Relaxed point defects in GaTi3O12Tl9 (P21)

Each is one defect in a periodic cell, named by the atoms that it adds and removes. Nearby atoms may have rearranged, and its site needn't be the most stable one. Unless it was free, the lattice is the bulk crystal's, which may come from another functional.

Ga in place of one O atom (Ga5O47Ti12Tl36, charge +4, atomic moments summing to 0.6 μB), loosely relaxed in r2SCAN:
100
Lattice="7.6966 -10.1423 -0.0284 7.6966 10.1423 -0.0284 -0.092 0 12.8055" pbc="T T T"
Tl 8.421 -0.03 0.426
Tl 0.834 0.558 0.555
O 4.981 4.168 0.698
O 8.615 4.148 0.757
O 8.435 -6.303 0.925
O 4.596 -6.045 0.868
O 4.746 -3.162 1.092
O 8.518 -3.231 1.061
O 12.437 -3.09 1.082
O 8.621 7.155 1.056
Tl 10.453 2.398 1.304
Tl 6.704 2.479 1.354
Tl 2.951 2.724 1.45
Tl 6.436 -7.616 1.69
Ga 8.661 -4.815 2.045
Tl 10.486 -1.927 2.001
Tl 2.954 -1.732 2.05
Ti 4.817 5.436 1.974
Ti 4.658 -4.704 2.092
Ga 8.607 5.485 2.074
Tl 6.576 8.385 2.076
Tl 6.677 -2.012 2.156
O 10.598 -4.807 2.41
O 6.586 -4.713 2.495
O 6.693 5.662 2.527
O 10.499 5.661 2.577
O 8.615 -5.158 3.931
O 4.795 4.833 3.898
O 8.59 4.8 3.905
O 4.704 -5.253 4.008
Tl 8.611 -8.459 4.387
Ti 10.57 -5.27 4.403
Ti 6.666 -5.245 4.442
Ti 6.682 4.842 4.448
Tl 8.595 1.649 4.509
Ti 10.493 4.847 4.484
Tl 4.736 1.601 4.581
Tl 12.408 1.572 4.613
Tl 8.596 7.715 4.95
O 6.694 -6.94 5.097
Tl 8.618 -2.343 5.103
Tl 12.514 -2.329 5.105
Tl 4.673 -2.356 5.2
O 2.823 3.205 5.15
O 6.661 3.168 5.19
O 10.518 3.173 5.204
O 10.617 -3.955 5.629
O 6.65 -3.96 5.703
O 6.683 6.126 5.694
O 10.474 6.124 5.74
O 0.818 1.044 6.784
O 8.637 1.151 7.002
O 4.556 1.114 7.134
O 12.578 1.133 7.117
O 8.568 8.228 7.292
Tl 6.756 -7.309 7.491
O 8.58 -1.853 7.513
O 12.613 -1.837 7.513
Tl 2.712 2.81 7.537
Tl 6.625 2.78 7.549
O 4.575 -1.831 7.627
Tl 10.569 2.794 7.569
Ti 0.798 -0.262 7.991
Tl 10.574 -3.426 8.095
Tl 2.705 -3.509 8.205
Tl 6.697 -3.431 8.152
Ti 8.643 -0.171 8.196
Tl 6.731 6.637 8.153
Ti 4.78 -0.2 8.312
Ti 12.477 -0.219 8.279
O 10.578 -0.193 8.694
O 6.644 -0.099 8.706
O 14.591 -0.13 8.913
O 2.366 -0.011 9.035
O 8.653 0.442 10.113
O 4.687 0.03 10.333
O 12.448 0.139 10.282
Tl 8.521 2.96 10.471
Ga 6.715 0.209 10.63
Ti 10.521 0.263 10.691
Tl 12.632 2.971 10.71
Tl 8.65 -6.881 10.777
Ti 2.903 0.074 10.802
Ga 14.253 0.07 10.76
Tl 4.678 3.116 10.884
Tl 8.781 -2.868 11.298
Tl 4.938 -2.591 11.349
Tl 12.262 -2.712 11.464
O 7.017 -8.507 11.596
O 2.561 1.612 11.616
O 6.642 1.825 11.55
O 10.551 1.862 11.56
O 6.932 -1.286 11.701
O 2.25 -1.271 11.862
O 10.347 -1.041 11.91
O 6.983 8.788 11.882
Tl 6.886 5.21 12.03
Tl 10.376 5.227 12.051
Ga 8.486 7.691 12.068
Tl 6.756 -4.927 12.467

Ga in place of one O atom (Ga5O47Ti12Tl36, charge -2, atomic moments summing to 0.4 μB), loosely relaxed in r2SCAN:
100
Lattice="7.6966 -10.1423 -0.0284 7.6966 10.1423 -0.0284 -0.092 0 12.8055" pbc="T T T"
Tl 0.71 -0.408 0.143
Tl 8.549 0.078 0.389
O 4.975 -6.172 0.891
O 4.707 3.815 0.89
O 8.419 -6.385 1.038
O 8.579 3.678 1
O 12.43 -3.421 1.064
O 4.745 -3.268 1.147
O 8.589 -3.298 1.089
Tl 6.628 -8.109 1.269
Tl 2.686 2.195 1.319
O 8.684 6.799 1.254
Tl 6.597 2.272 1.408
Tl 10.618 2.392 1.375
Tl 10.559 -2.045 1.883
Tl 6.709 -2.027 2.017
Ga 8.632 -4.879 2.11
Ti 4.789 -4.846 2.082
Tl 2.841 -1.927 2.06
Ti 4.704 5.159 2.059
Ga 8.698 5.152 2.105
Tl 6.658 7.995 2.068
O 10.618 5.19 2.542
O 6.629 5.308 2.523
O 10.547 -4.785 2.567
O 6.662 -4.619 2.633
O 8.619 -5.246 4.036
O 4.751 4.685 4.025
O 8.625 4.875 4.014
O 4.789 -5.287 4.088
Ti 6.703 -5.265 4.537
Ti 10.546 -5.291 4.507
Tl 12.468 1.691 4.528
Ti 6.688 4.825 4.469
Ti 10.56 4.846 4.506
Tl 8.625 -8.456 4.588
Tl 4.746 1.709 4.583
Tl 8.619 1.667 4.565
Tl 4.775 -2.341 5.134
Tl 8.626 -2.347 5.103
Tl 12.511 -2.264 5.131
Tl 8.559 7.812 5.148
O 6.723 -6.95 5.256
O 2.795 3.206 5.326
O 6.748 3.172 5.275
O 10.524 3.193 5.256
O 6.637 6.204 5.603
O 10.608 -3.918 5.661
O 10.548 6.216 5.683
O 6.705 -3.938 5.752
O 8.644 1.107 7.032
O 12.267 1.179 6.963
O 4.771 1.132 7.067
O 1.054 1.265 7.093
O 4.809 -1.881 7.49
O 8.534 -1.898 7.471
O 12.634 -1.781 7.497
O 8.459 8.403 7.53
Tl 10.475 2.8 7.63
Tl 6.657 -7.363 7.686
Tl 2.936 2.819 7.679
Tl 6.707 2.755 7.675
Tl 10.606 -3.272 8.136
Tl 6.675 -3.411 8.208
Tl 2.771 -3.254 8.194
Ti 8.617 -0.227 8.234
Ti 12.439 -0.102 8.203
Ti 4.774 -0.213 8.253
Ti 0.909 -0.068 8.295
Tl 6.713 6.78 8.384
O 14.363 0.245 8.633
O 10.526 -0.404 8.708
O 2.868 -0.299 8.729
O 6.701 -0.218 8.768
O 8.663 0.464 10.111
O 12.306 0.672 10.053
O 4.766 0.372 10.174
O 1.037 0.567 10.162
Tl 8.72 -7.069 10.613
Ga 14.215 0.41 10.613
Ti 2.903 0.264 10.691
Ga 6.675 0.271 10.656
Ti 10.515 0.269 10.662
Tl 12.246 3.248 10.797
Tl 8.581 3.177 10.899
Tl 4.787 3.195 10.974
Ga 6.705 8.139 11.201
Tl 8.588 -2.834 11.256
Tl 11.771 -3.234 11.404
O 6.641 -8.072 11.533
Tl 4.899 -2.647 11.469
Tl 9.432 6.77 11.546
O 2.898 1.828 11.678
O 6.75 1.821 11.702
O 10.429 1.786 11.728
O 6.87 -1.157 11.841
O 2.848 -1.105 11.846
O 10.447 -1.1 11.81
Tl 6.851 -5.207 12.358
Tl 6.763 5.407 12.412

Ga in place of one Ti atom (Ga5O48Ti11Tl36, charge -1), loosely relaxed in r2SCAN:
100
Lattice="7.6966 -10.1423 -0.0284 7.6966 10.1423 -0.0284 -0.092 0 12.8055" pbc="T T T"
Tl 0.737 0.065 0.363
Tl 8.49 0.061 0.354
O 4.865 -6.176 0.844
O 4.863 3.958 0.842
O 8.427 -6.361 0.975
O 8.423 3.795 0.967
O 4.774 -3.273 1.093
O 8.563 -3.299 1.065
O 12.472 -3.283 1.052
O 8.561 6.852 1.068
Tl 10.513 2.452 1.315
Tl 2.808 2.435 1.358
Tl 6.539 -7.901 1.479
Tl 6.558 2.245 1.462
Tl 2.829 -1.968 1.886
Tl 10.548 -1.986 1.873
Ti 4.744 -4.844 2.047
Tl 6.702 -2.029 2.02
Ti 4.744 5.293 2.04
Tl 6.677 8.109 2.043
Ga 8.634 -4.874 2.085
Ga 8.631 5.274 2.086
O 10.561 -4.81 2.496
O 10.558 5.319 2.494
O 6.634 -4.693 2.564
O 6.629 5.464 2.569
O 4.752 -5.324 4.017
O 8.61 -5.247 3.985
O 4.753 4.771 4.004
O 8.605 4.897 3.985
Ti 6.677 -5.288 4.492
Ti 10.543 -5.293 4.475
Ti 10.537 4.842 4.477
Ti 6.672 4.86 4.493
Tl 8.601 -8.475 4.591
Tl 4.74 1.669 4.628
Tl 8.619 1.667 4.588
Tl 12.436 1.579 4.714
Tl 4.767 -2.326 5.115
Tl 8.619 -2.344 5.106
Tl 8.599 7.797 5.11
O 6.709 -6.953 5.23
Tl 12.467 -2.256 5.2
O 6.715 3.187 5.239
O 2.799 3.203 5.288
O 10.503 3.204 5.254
O 10.567 -3.939 5.649
O 6.666 -3.952 5.697
O 6.66 6.183 5.7
O 10.557 6.207 5.652
O 8.615 1.112 7.032
O 0.977 1.108 7.063
O 4.741 1.125 7.097
O 12.446 1.259 7.098
O 4.806 -1.876 7.488
O 8.554 -1.891 7.484
O 12.494 -1.939 7.527
O 8.624 8.252 7.492
Tl 6.708 2.722 7.633
Tl 6.646 -7.463 7.654
Tl 2.83 2.749 7.666
Tl 10.587 2.696 7.659
Tl 2.863 -3.422 8.159
Tl 6.702 -3.421 8.172
Tl 10.596 -3.354 8.159
Ti 8.631 -0.223 8.244
Ga 12.47 -0.207 8.235
Tl 6.655 6.786 8.199
Ti 0.932 -0.221 8.277
Ti 4.768 -0.232 8.278
O 10.504 -0.276 8.712
O 14.437 -0.169 8.703
O 2.865 -0.289 8.783
O 6.686 -0.186 8.772
O 12.431 0.243 10.176
O 0.993 0.392 10.217
O 8.654 0.391 10.182
O 4.746 0.262 10.261
Ga 14.349 0.196 10.587
Tl 8.613 -7.115 10.709
Ti 2.868 0.223 10.744
Ga 6.668 0.2 10.668
Ti 10.55 0.218 10.669
Tl 8.613 3.041 10.724
Tl 12.469 3.055 10.8
Tl 4.769 3.09 10.884
Tl 8.742 -2.821 11.274
Tl 8.751 7.328 11.26
Tl 4.794 -2.627 11.419
Tl 12.483 -2.603 11.352
O 10.533 1.789 11.637
O 6.734 -8.381 11.664
O 2.845 1.796 11.702
O 6.734 1.775 11.697
O 6.871 8.862 11.749
O 6.867 -1.279 11.794
O 2.754 -1.116 11.943
O 10.436 -1.112 11.885
Tl 6.832 -5.041 12.368
Tl 6.83 5.142 12.376

Ga in place of one Tl atom (Ga5O48Ti12Tl35, charge +2), loosely relaxed in r2SCAN:
100
Lattice="7.6966 -10.1423 -0.0284 7.6966 10.1423 -0.0284 -0.092 0 12.8055" pbc="T T T"
Tl 0.717 0.064 0.394
Tl 8.507 0.093 0.367
O 4.84 3.88 0.703
O 4.875 -6.137 0.85
O 8.342 -6.335 0.974
O 12.444 -3.354 1.033
O 8.515 3.797 0.96
O 4.767 -3.236 1.125
O 8.616 -3.222 1.108
O 8.549 6.903 1.105
Tl 2.753 2.442 1.324
Tl 10.549 2.455 1.318
Tl 6.516 -7.889 1.469
Tl 6.579 2.265 1.456
Tl 10.585 -1.953 1.879
Tl 2.859 -1.91 1.92
Ti 4.725 5.187 1.927
Tl 6.683 -1.989 2.038
Tl 6.636 8.079 2.021
Ti 4.745 -4.815 2.056
Ga 8.597 -4.838 2.057
Ga 8.665 5.298 2.06
O 10.54 -5.037 2.395
O 6.623 5.255 2.445
O 10.564 5.326 2.512
O 6.632 -4.653 2.581
O 4.745 4.77 3.929
O 4.757 -5.329 4.04
O 8.649 -4.973 4.027
O 8.573 5.15 4.022
Ti 10.54 -5.325 4.352
Ti 6.67 4.823 4.351
Ti 6.676 -5.191 4.499
Tl 8.688 1.594 4.542
Ti 10.542 4.927 4.481
Tl 8.537 -8.544 4.556
Tl 4.734 1.604 4.55
Tl 12.444 1.786 4.565
Tl 8.588 -2.278 5.118
Tl 4.761 -2.199 5.135
O 2.741 3.208 5.127
O 6.767 3.185 5.052
Tl 8.647 7.853 5.102
O 6.799 -6.866 5.217
O 10.422 3.278 5.238
O 10.851 -3.895 5.593
O 6.386 6.216 5.629
O 2.922 -3.853 5.681
O 6.607 -3.856 5.698
Ga 12.471 -3.264 5.981
O 8.733 1.089 7.04
O 0.832 1.12 7.079
O 12.432 1.071 7.118
O 4.761 1.187 7.064
O 12.505 -1.975 7.225
O 8.462 -1.895 7.546
O 4.802 -1.806 7.542
O 8.715 8.245 7.526
Tl 6.685 -7.346 7.605
Tl 2.812 2.745 7.611
Tl 6.731 2.723 7.574
Tl 10.537 2.796 7.612
Tl 2.942 -3.447 8.159
Tl 6.603 -3.446 8.178
Ti 12.452 -0.31 8.197
Ti 0.926 -0.21 8.282
Ti 4.771 -0.15 8.283
Ti 8.631 -0.214 8.266
Tl 10.303 -3.269 8.448
Tl 6.916 6.936 8.516
O 10.578 -0.545 8.74
O 14.357 -0.462 8.738
O 2.845 -0.118 8.722
O 6.71 -0.037 8.76
O 12.442 0.368 10.086
O 0.914 0.343 10.185
O 8.746 0.392 10.15
O 4.733 0.236 10.272
Ga 14.333 0.138 10.625
Tl 8.544 -7.114 10.693
Ti 2.835 0.248 10.719
Ga 6.676 0.235 10.67
Ti 10.599 0.186 10.703
Tl 8.686 3.01 10.676
Tl 12.467 3.041 10.789
Tl 4.754 3.09 10.86
Tl 8.723 -2.841 11.42
Tl 12.48 -2.718 11.419
Tl 4.796 -2.565 11.429
Tl 8.781 7.307 11.409
O 2.773 1.821 11.634
O 6.729 -8.426 11.682
O 10.557 1.748 11.67
O 6.787 1.809 11.665
O 6.911 -1.243 11.78
O 6.798 8.819 11.798
O 2.71 -1.07 11.94
O 10.528 -1.123 11.92
Tl 6.74 -5.058 12.339
Tl 6.905 5.037 12.328

Ga in place of one Tl atom (Ga5O48Ti12Tl35, charge +1, atomic moments summing to 0.6 μB), loosely relaxed in r2SCAN:
100
Lattice="7.6966 -10.1423 -0.0284 7.6966 10.1423 -0.0284 -0.092 0 12.8055" pbc="T T T"
Tl 0.691 0.043 0.387
Tl 8.515 0.061 0.355
O 4.856 3.914 0.754
O 4.871 -6.129 0.869
O 8.373 -6.319 1.014
O 12.455 -3.326 1.043
O 8.477 3.81 1.023
O 4.767 -3.236 1.136
O 8.606 -3.22 1.121
O 8.53 6.899 1.113
Tl 2.761 2.45 1.321
Tl 10.533 2.468 1.31
Tl 6.529 -7.875 1.473
Tl 6.579 2.251 1.458
Tl 2.829 -1.923 1.908
Tl 10.6 -1.947 1.927
Ti 4.734 5.223 1.972
Ti 4.741 -4.809 2.077
Ga 8.623 -4.818 2.098
Tl 6.689 -1.987 2.051
Ga 8.637 5.319 2.115
Tl 6.613 8.103 2.097
O 10.56 -4.936 2.456
O 10.557 5.347 2.539
O 6.612 5.359 2.527
O 6.632 -4.643 2.603
O 4.749 4.656 3.938
O 4.756 -5.34 4.049
O 8.646 -5.017 4.053
O 8.574 5.111 4.062
Ti 10.566 -5.301 4.427
Ti 6.643 4.846 4.44
Ti 6.681 -5.22 4.512
Ti 10.54 4.903 4.499
Tl 8.579 -8.524 4.563
Tl 8.649 1.617 4.56
Tl 4.734 1.68 4.576
Tl 12.439 1.722 4.554
Tl 8.625 -2.316 5.108
Tl 4.765 -2.242 5.14
Tl 8.617 7.82 5.098
O 6.785 -6.906 5.217
O 2.731 3.231 5.237
O 6.776 3.205 5.175
O 10.438 3.244 5.244
Ga 12.476 -2.828 5.531
O 10.891 -3.89 5.611
O 2.922 -3.886 5.704
O 6.613 -3.899 5.721
O 6.343 6.223 5.663
O 8.715 1.063 7.027
O 0.857 1.076 7.062
O 12.434 1.068 7.068
O 4.752 1.157 7.077
O 12.491 -1.969 7.212
O 8.503 -1.923 7.52
O 4.805 -1.846 7.534
O 8.671 8.204 7.511
Tl 6.693 -7.4 7.6
Tl 6.723 2.694 7.619
Tl 10.536 2.747 7.608
Tl 2.808 2.713 7.652
Tl 2.915 -3.452 8.17
Tl 6.647 -3.45 8.187
Ti 12.454 -0.313 8.163
Ti 8.64 -0.247 8.249
Tl 10.448 -3.358 8.252
Ti 0.915 -0.256 8.269
Ti 4.768 -0.19 8.28
Tl 6.774 6.803 8.297
O 10.578 -0.502 8.716
O 14.355 -0.416 8.707
O 2.842 -0.195 8.725
O 6.71 -0.1 8.752
O 8.736 0.398 10.131
O 12.441 0.364 10.077
O 0.916 0.346 10.167
O 4.732 0.242 10.259
Ga 14.329 0.161 10.597
Tl 8.549 -7.098 10.693
Ti 2.829 0.243 10.709
Ga 6.682 0.225 10.654
Ti 10.597 0.206 10.677
Tl 8.661 3.023 10.673
Tl 12.474 3.063 10.788
Tl 4.767 3.102 10.882
Tl 8.748 7.341 11.324
Tl 8.763 -2.845 11.375
Tl 12.487 -2.695 11.419
Tl 4.798 -2.566 11.442
O 2.774 1.821 11.627
O 10.553 1.772 11.645
O 6.729 -8.407 11.664
O 6.78 1.798 11.658
O 6.917 -1.255 11.761
O 6.8 8.841 11.767
O 2.709 -1.071 11.929
O 10.52 -1.104 11.89
Tl 6.775 -5.021 12.387
Tl 6.918 5.089 12.373

Ti in place of one O atom (Ga4O47Ti13Tl36, charge +2), loosely relaxed in r2SCAN:
100
Lattice="7.6966 -10.1423 -0.0284 7.6966 10.1423 -0.0284 -0.092 0 12.8055" pbc="T T T"
Tl 8.302 -0.018 0.345
Tl 1.077 0.199 0.644
O 4.909 4.083 0.74
O 4.873 -6.317 0.817
O 8.423 3.872 0.829
O 8.562 -6.378 0.856
O 4.828 -3.402 1.012
O 8.55 -3.288 0.987
O 12.494 -3.175 1.013
O 8.679 6.93 1.089
Tl 10.491 2.38 1.242
Tl 6.596 2.371 1.433
Tl 3.02 2.568 1.558
Tl 6.638 -7.845 1.803
Tl 10.533 -1.916 1.833
Ti 4.753 -4.948 1.992
Ga 8.692 -4.875 1.986
Tl 3.026 -1.972 1.995
Ga 8.669 5.291 2.024
Ti 4.793 5.387 1.979
Tl 6.678 -2.143 2.062
Tl 6.744 8.217 2.059
O 10.602 -4.767 2.427
O 10.589 5.24 2.443
O 6.676 -4.801 2.471
O 6.679 5.508 2.504
O 8.66 -5.237 3.906
O 4.792 4.825 3.922
O 8.636 4.85 3.918
O 4.796 -5.387 3.96
Ti 6.731 -5.31 4.434
Ti 10.588 -5.257 4.419
Ti 6.702 4.842 4.422
Ti 10.574 4.77 4.415
Tl 8.725 -8.462 4.476
Tl 8.638 1.622 4.458
Tl 4.735 1.621 4.587
Tl 12.511 1.587 4.693
Tl 8.662 7.682 4.931
Tl 8.651 -2.348 5.028
Tl 4.746 -2.366 5.098
Tl 12.551 -2.277 5.138
O 6.718 3.158 5.141
O 6.772 -6.951 5.224
O 10.545 3.131 5.207
O 2.874 3.257 5.25
O 6.702 -3.973 5.64
O 10.622 -3.897 5.602
O 10.595 6.128 5.596
O 6.693 6.135 5.671
O 1.066 1.077 6.88
O 8.704 1.077 6.921
O 4.605 1.163 7.081
O 12.571 1.189 7.246
O 8.679 8.159 7.326
O 8.649 -1.918 7.445
O 4.517 -1.845 7.514
Tl 6.734 2.774 7.509
Tl 6.831 -7.321 7.611
O 12.665 -1.812 7.587
Tl 10.54 2.738 7.582
Tl 2.803 2.818 7.627
Ti 0.831 -0.302 7.992
Tl 2.825 -3.611 8.082
Tl 6.717 -3.442 8.079
Tl 10.623 -3.42 8.071
Ti 8.721 -0.234 8.136
Tl 6.768 6.62 8.136
Ti 4.928 -0.223 8.165
Ti 12.54 -0.196 8.393
O 6.73 -0.215 8.591
O 10.591 -0.26 8.688
O 14.571 -0.082 8.794
O 1.734 -0.009 9.625
O 4.52 0.123 9.979
O 8.614 0.401 10.029
O 12.37 0.165 10.368
Ga 6.667 0.194 10.509
Ti 7.636 -9.978 10.62
Ti 10.437 0.212 10.66
Tl 8.545 3.099 10.674
Tl 12.346 3.122 10.698
Tl 4.83 3.225 10.792
Tl 8.969 -6.794 11.146
Ti 2.957 0.259 11.128
Tl 8.657 -2.907 11.252
Tl 4.829 -2.669 11.327
O 6.84 -8.531 11.392
Tl 12.232 -2.744 11.365
O 6.612 1.775 11.455
Tl 9.138 7.218 11.537
O 6.803 -1.291 11.597
O 10.438 1.812 11.557
O 6.923 9.019 11.647
O 10.245 -1.115 11.864
O 3.13 1.868 11.924
O 3.1 -1.086 12.308
Ga 13.179 0.284 12.263
Tl 6.839 5.29 12.325
Tl 6.675 -5.074 12.398

Ti in place of one O atom (Ga4O47Ti13Tl36, charge +4), loosely relaxed in r2SCAN:
100
Lattice="7.6966 -10.1423 -0.0284 7.6966 10.1423 -0.0284 -0.092 0 12.8055" pbc="T T T"
Tl 8.402 -0.023 0.42
Tl 0.893 0.479 0.702
O 4.958 4.16 0.748
O 8.628 4.113 0.774
O 12.276 4.082 0.865
O 8.456 -6.262 0.96
O 8.596 7.055 1.01
O 4.698 -3.183 1.054
O 8.525 -3.19 1.067
O 12.463 -3.082 1.078
Tl 10.468 2.375 1.314
Tl 6.727 2.511 1.358
Tl 2.918 2.724 1.512
Tl 6.493 -7.661 1.694
Tl 10.495 -1.898 1.987
Ti 4.822 5.444 1.99
Ga 8.668 -4.762 2.06
Ti 4.643 -4.711 2.091
Tl 6.65 -2.012 2.11
Tl 3.046 -1.753 2.143
Ga 8.595 5.414 2.108
Tl 6.501 8.373 2.187
O 10.602 -4.737 2.432
O 6.566 -4.656 2.498
O 6.702 5.683 2.57
O 10.475 5.697 2.609
O 8.609 -5.108 3.94
O 8.586 4.737 3.932
O 4.794 4.837 3.912
O 4.695 -5.269 4.006
Tl 8.605 -8.394 4.392
Ti 6.654 -5.209 4.439
Ti 10.57 -5.222 4.413
Tl 8.588 1.68 4.528
Ti 6.674 4.844 4.479
Ti 10.495 4.846 4.503
Tl 4.725 1.646 4.576
Tl 12.426 1.615 4.617
Tl 8.595 7.717 4.978
O 6.7 -6.889 5.129
Tl 8.614 -2.295 5.07
Tl 12.532 -2.306 5.124
Tl 4.653 -2.335 5.191
O 6.632 3.175 5.231
O 10.535 3.176 5.235
O 2.813 3.26 5.17
O 10.632 -3.896 5.628
O 6.616 -3.901 5.676
O 6.689 6.133 5.718
O 10.469 6.128 5.752
O 0.809 1.082 6.766
O 8.635 1.191 7.022
O 4.575 1.153 7.114
O 12.568 1.167 7.118
O 8.559 8.264 7.302
Tl 6.751 -7.28 7.521
O 8.575 -1.827 7.474
O 12.639 -1.81 7.509
O 4.567 -1.802 7.581
Tl 2.719 2.846 7.556
Tl 6.612 2.805 7.585
Tl 10.572 2.819 7.594
Ti 0.801 -0.214 7.975
Tl 6.705 -3.403 8.115
Tl 10.563 -3.378 8.089
Tl 2.71 -3.489 8.216
Ti 8.639 -0.156 8.185
Tl 6.738 6.662 8.18
Ti 4.777 -0.176 8.277
Ti 12.471 -0.191 8.271
O 10.575 -0.197 8.679
O 6.641 -0.094 8.689
O 14.603 -0.035 8.906
O 2.411 0.055 8.965
O 8.649 0.403 10.112
O 4.696 0.003 10.31
O 12.433 0.126 10.268
Tl 8.526 2.912 10.484
Ga 6.711 0.178 10.618
Ti 2.919 -0.008 10.737
Ti 10.514 0.22 10.69
Ga 14.226 0.083 10.751
Tl 12.596 2.95 10.762
Tl 8.672 -6.999 10.867
Tl 4.701 3.125 11.028
Tl 8.752 -2.9 11.312
Tl 5.005 -2.686 11.259
Tl 12.187 -2.84 11.456
O 2.398 -1.593 11.537
O 6.655 1.781 11.558
O 10.543 1.811 11.575
O 6.93 8.623 11.619
O 6.989 -8.587 11.724
O 6.929 -1.311 11.695
O 2.483 1.39 11.721
O 10.345 -1.091 11.899
Tl 7.013 5.261 11.904
Tl 10.377 5.244 12.038
Ti 8.505 7.924 12.227
Tl 6.75 -4.99 12.482

Ti in place of one O atom (Ga4O47Ti13Tl36, charge +6), loosely relaxed in r2SCAN:
100
Lattice="7.6966 -10.1423 -0.0284 7.6966 10.1423 -0.0284 -0.092 0 12.8055" pbc="T T T"
Tl 8.338 -0.04 0.391
Tl 0.763 0.744 0.666
O 5.285 4.234 0.667
O 12.236 3.984 0.808
O 8.579 -3.463 0.948
O 8.436 3.986 0.911
O 8.573 7.053 0.865
O 8.551 -6.561 1.026
O 4.789 -3.223 1.018
O 12.47 -3.102 1.11
Tl 10.385 2.409 1.365
Tl 6.67 2.343 1.631
Tl 3.116 2.638 1.576
Tl 10.43 -1.953 1.833
Tl 3.07 -1.736 1.917
Tl 6.325 -7.597 2.01
Ga 8.774 -4.973 2.011
Ti 4.604 -4.77 1.985
Tl 6.787 -2.186 2.039
Ti 4.932 5.455 2
Tl 6.507 8.486 2.069
Ga 8.615 5.358 2.154
O 10.709 -4.998 2.346
O 6.575 -4.91 2.376
O 10.45 5.683 2.533
O 6.78 5.778 2.602
O 4.693 -5.167 3.938
O 8.662 -5.063 3.898
O 4.866 4.937 3.929
O 8.622 4.745 3.999
Ti 10.619 -5.173 4.394
Ti 6.676 -5.145 4.368
Tl 8.647 -8.292 4.469
Ti 10.532 4.953 4.52
Ti 6.721 4.949 4.553
Tl 8.62 1.828 4.71
Tl 4.777 1.723 4.777
Tl 12.355 1.67 4.815
Tl 8.588 7.887 4.797
Tl 4.711 -2.186 4.964
Tl 8.667 -2.165 4.959
Tl 12.548 -2.192 4.986
O 6.69 -6.78 5.133
O 2.872 3.366 5.244
O 6.639 3.329 5.388
O 10.606 3.372 5.414
O 6.638 -3.757 5.516
O 10.672 -3.769 5.513
O 10.488 6.358 5.637
O 6.746 6.301 5.716
O 8.457 -8.797 6.838
O 8.568 8.48 7.112
O 8.685 1.387 7.192
O 4.582 1.371 7.309
O 12.478 1.361 7.288
O 8.622 -1.674 7.358
O 4.522 -1.617 7.369
O 12.584 -1.645 7.352
Tl 6.679 -7.065 7.561
Tl 2.718 3.042 7.63
Tl 6.643 3.002 7.732
Tl 10.557 3.002 7.756
Tl 6.71 -3.26 7.949
Ti 0.708 -0.068 7.936
Tl 10.573 -3.264 7.957
Tl 2.705 -3.166 7.951
Tl 6.738 6.882 8.092
Ti 8.67 -0.083 8.212
Ti 4.85 -0.107 8.254
Ti 12.436 -0.129 8.285
O 10.559 -0.153 8.744
O 6.672 -0.092 8.682
O 14.503 -0.05 8.874
O 2.176 0.084 9.096
O 4.633 -0.152 10.241
O 8.617 0.26 10.211
O 12.407 -0.131 10.334
Ga 6.664 0.021 10.627
Tl 8.73 -7.091 10.707
Ti 2.873 -0.139 10.75
Ga 14.192 0.051 10.722
Tl 8.444 2.713 10.716
Tl 10.352 5.238 10.666
Ti 10.505 0.08 10.759
Tl 4.652 2.907 11.038
Tl 12.569 2.919 11.096
Tl 8.71 -2.997 11.185
Tl 12.132 -2.953 11.428
Tl 5.038 -2.885 11.373
O 6.94 -8.581 11.629
O 2.297 -1.725 11.598
O 6.562 1.585 11.632
O 6.849 -1.475 11.691
O 2.544 1.276 11.74
O 10.542 1.641 11.674
O 7.068 8.683 11.688
O 10.306 -1.268 11.938
Ti 8.431 7.588 12.001
Tl 6.969 5.109 12.241
Tl 6.929 -5.184 12.507
